Relaxed structures: amorphous Si95Zr5 oxide

A learned potential made each cell by melting and quenching, and DFT then relaxed it at 0 K.

A cell of the glass, with its volume free (O66Si32Zr), relaxed in r2SCAN+rVV10:
99
Lattice="11.4701 0 0 0 11.4701 0 0 0 11.4701" pbc="T T T"
O 10.126 11.159 0.064
O 8.162 4.998 0.207
O 1.198 11.436 0.213
O 5.39 5.053 0.367
O 1.587 2.522 0.486
Si 8.427 6.539 0.531
O 10.058 6.909 0.729
Si 11.411 10.766 0.939
Si 0.043 7.561 1.005
O 8.582 9.344 1.048
O 0.036 9.164 1.088
O 5.84 9.182 1.066
O 3.046 6.025 1.314
Si 4.43 4.906 1.569
O 3.566 3.55 1.756
O 7.556 7.204 1.778
Si 7.265 8.821 1.821
Si 1.995 3.141 1.871
O 1.057 4.473 1.987
O 11.37 0.033 2.361
O 0.75 7.026 2.414
Si 1.769 5.797 2.52
O 5 5.288 3.025
O 1.751 2.268 3.168
O 7.393 9.584 3.252
O 2.572 5.45 3.863
Si 11.335 11.085 3.898
O 0.897 9.811 4.117
O 9.84 10.58 4.196
Si 4.097 5.003 4.355
Si 8.24 10.4 4.392
O 7.667 0.459 4.543
Si 1.729 1.815 4.713
O 0.427 0.843 4.806
O 4.344 3.474 4.846
O 3.194 1.125 4.991
O 4.423 6.05 5.491
Si 0.883 9.133 5.567
Si 4.327 2.064 5.722
O 8.109 9.501 5.723
O 1.629 3.083 5.755
Si 7.392 1.337 5.894
O 5.758 1.374 5.948
O 10.955 8.267 5.876
O 7.845 2.888 6.094
O 6.278 7.672 6.095
O 1.789 7.875 6.189
O 6.563 5.098 6.62
Si 5.541 6.343 6.602
O 1.017 10.331 6.675
Si 7.131 8.835 6.789
O 8.301 0.513 6.98
O 9.184 5.008 7.012
Si 0.388 7.471 7.026
Si 7.786 4.166 7.122
O 3.703 2.387 7.185
Si 2.385 3.336 7.206
O 6.123 9.977 7.311
O 0.092 5.95 7.381
O 2.935 4.805 7.593
O 10.4 2.011 7.701
O 4.8 6.552 8.039
O 7.892 8.161 8.039
Si 9.49 0.714 8.06
Si 10.219 5.44 8.176
Si 0.413 10.065 8.173
O 10.499 10.918 8.229
O 1.33 2.948 8.327
O 0.225 8.442 8.34
O 3.917 10.755 8.481
O 7.635 3.849 8.693
Si 5.499 10.499 8.682
Si 11.294 2.767 8.822
Si 3.959 5.336 8.761
O 6.159 0.447 9.089
O 10.649 4.214 9.138
O 9.717 6.679 9.081
O 5.003 4.287 9.333
O 1.497 10.409 9.314
O 8.729 1.067 9.437
Si 8.661 7.865 9.409
Si 2.944 11.024 9.742
O 5.712 9.361 9.855
O 2.659 1.132 9.994
O 2.989 5.885 9.972
O 9.22 9.288 9.964
O 11.464 1.801 10.109
Si 7.281 0.931 10.15
Zr 6.703 4.134 10.474
O 7.796 7.287 10.652
Si 1.337 1.374 10.899
O 6.817 2.236 10.945
O 3.732 10.436 11.071
O 7.512 11.144 11.143
Si 2.772 6.808 11.247
Si 4.85 9.243 11.236
Si 8.845 10.245 11.226
O 3.901 7.927 11.295
O 1.203 7.175 11.369

A cell of the glass, with its volume free (O66Si32Zr), relaxed in r2SCAN+rVV10:
99
Lattice="11.1771 0 0 0 11.1771 0 0 0 11.1771" pbc="T T T"
O 4.076 8.822 0.307
Si 6.876 3.17 0.385
O 3.485 4.265 0.427
Si 10.975 5.806 0.373
O 2.979 0.076 0.582
O 10.387 4.477 1.121
Si 9.737 2.996 1.15
O 9.568 10.493 1.227
O 8.162 3.071 1.333
O 5.802 3.911 1.343
O 11.01 6.914 1.57
Si 4.252 3.634 1.69
O 4.192 2.018 1.843
Si 4.592 8.868 1.836
O 5.837 7.839 1.851
Si 3.692 0.495 1.962
O 8.444 7.577 1.975
O 10.35 1.867 2.223
O 4.825 10.478 2.179
Si 9.747 0.314 2.512
Si 9.885 7.285 2.671
Si 7.056 7.444 2.816
O 3.448 8.298 2.804
O 3.612 4.404 2.961
O 2.627 0.484 3.195
O 8.298 0.604 3.218
O 7.141 5.891 3.347
O 10.202 8.612 3.457
O 10.908 10.942 3.537
O 9.097 3.757 3.65
O 1.078 3.867 3.754
O 9.697 6.182 3.845
O 2.032 6.405 3.902
Si 2.369 4.81 3.955
O 6.874 8.521 4.019
Si 8.439 5.187 4.066
Si 2.599 7.907 4.106
O 1.444 9.024 4.301
Si 11.105 9.547 4.369
Zr 10.64 2.898 4.525
Si 3.144 0.666 4.711
Si 8.149 0.962 4.843
O 3.866 2.097 4.828
O 4.199 10.647 4.977
O 9.688 1.266 5.216
O 5.574 4.09 5.351
O 2.964 4.53 5.44
O 3.534 8.068 5.426
O 7.422 10.795 5.379
O 7.321 2.24 5.483
Si 7.054 9.218 5.464
O 8.022 4.908 5.6
Si 4.134 3.457 5.672
O 1.922 0.552 5.806
O 10.609 9.435 5.914
Si 4.186 9.419 6.047
Si 6.986 3.745 6.062
O 8.235 8.372 6.161
O 10.615 3.471 6.408
O 5.722 9.089 6.386
Si 9.455 9.026 6.995
O 4.179 3.065 7.209
Si 2.163 0.007 7.339
O 3.3 10.014 7.271
O 6.938 3.991 7.674
O 8.861 10.366 7.66
Si 10.122 3.03 7.88
O 9.121 1.751 7.966
O 0.804 10.596 8.021
O 9.816 7.955 8.17
O 2.647 1.245 8.27
Si 8.423 0.434 8.568
Si 3.493 2.606 8.557
O 9.358 4.254 8.61
O 6.824 0.725 8.654
O 0.257 2.623 8.743
Si 7.814 4.678 8.878
O 7.858 6.316 9.023
O 2.674 3.861 9.173
O 4.689 2.203 9.545
Si 9.067 7.325 9.497
Si 0.887 10.326 9.634
Si 5.751 1.025 9.837
O 2.369 9.726 9.808
O 4.916 10.825 10.033
O 8.903 0.016 10.057
Si 0.287 2.075 10.26
O 7.213 4.061 10.251
O 10.929 9.418 10.317
O 0.679 0.547 10.381
O 10.065 6.393 10.366
O 8.579 8.583 10.461
Si 2.191 4.175 10.692
Si 3.612 10.162 10.727
O 10.002 2.338 10.877
O 1.251 5.478 10.903
Si 9.458 9.912 10.868
O 6.504 1.631 11.145
O 1.355 2.871 11.168
